Relaxed crystal structures

ScF3 (Pm-3m), relaxed in PBE:
{"group": "Pm-3m", "cell": {"a": 4.063}, "sites": [["Sc", "1a", 0, 0, 0], ["F", "3d", 0.5, 0, 0]]}

CsScF4 (P4/mmm), relaxed in PBE:
{"group": "P4/mmm", "cell": {"a": 4.105, "c": 6.93}, "sites": [["Sc", "1a", 0, 0, 0], ["Cs", "1d", 0.5, 0.5, 0.5], ["F", "2f", 0, 0.5, 0], ["F", "2g", 0, 0, 0.2873]]}

ScF3 (Fd-3m), relaxed in PBE:
{"group": "Fd-3m", "origin": 2, "cell": {"a": 10.96}, "sites": [["Sc", "16c", 0, 0, 0], ["F", "48f", 0.3072, 0.125, 0.125]]}

YScF6 (Imma), relaxed in PBE:
{"group": "Imma", "cell": {"a": 8.297, "b": 7.848, "c": 11.409}, "sites": [["Sc", "4a", 0, 0, 0], ["Y", "4c", 0.25, 0.25, 0.25], ["F", "4e", 0, 0.25, -0.0492], ["F", "4e", 0, 0.25, 0.3116], ["F", "16j", 0.1707, 0.0598, 0.1213]]}

SmScF6 (Imma), relaxed in PBE:
{"group": "Imma", "cell": {"a": 8.544, "b": 7.891, "c": 11.6}, "sites": [["Sc", "4a", 0, 0, 0], ["Sm", "4c", 0.25, 0.25, 0.25], ["F", "4e", 0, 0.25, -0.0457], ["F", "4e", 0, 0.25, 0.3137], ["F", "16j", 0.166, 0.0562, 0.1198]]}

GdScF6 (Imma), relaxed in PBE:
{"group": "Imma", "cell": {"a": 8.461, "b": 7.876, "c": 11.538}, "sites": [["Sc", "4a", 0, 0, 0], ["Gd", "4c", 0.25, 0.25, 0.25], ["F", "4e", 0, 0.25, -0.0468], ["F", "4e", 0, 0.25, 0.3131], ["F", "16j", 0.1677, 0.0573, 0.1202]]}

BiScF6 (Imma), relaxed in PBE:
{"group": "Imma", "cell": {"a": 8.587, "b": 7.906, "c": 11.634}, "sites": [["Sc", "4a", 0, 0, 0], ["Bi", "4c", 0.25, 0.25, 0.25], ["F", "4e", 0, 0.25, -0.0431], ["F", "4e", 0, 0.25, 0.3182], ["F", "16j", 0.1663, 0.0525, 0.1197]]}

BiScF6 (Fm-3m), relaxed in PBE:
{"group": "Fm-3m", "cell": {"a": 8.636}, "sites": [["Sc", "4a", 0, 0, 0], ["Bi", "4b", 0.5, 0.5, 0.5], ["F", "24e", 0.2356, 0, 0]]}

KSc2F7 (Cmmm), relaxed in PBE:
{"group": "Cmmm", "cell": {"a": 6.594, "b": 10.779, "c": 4.082}, "sites": [["K", "2a", 0, 0, 0], ["Sc", "4j", 0, 0.3077, 0.5], ["F", "2c", 0.5, 0, 0.5], ["F", "4i", 0, 0.2999, 0], ["F", "8q", 0.1892, 0.1458, 0.5]]}
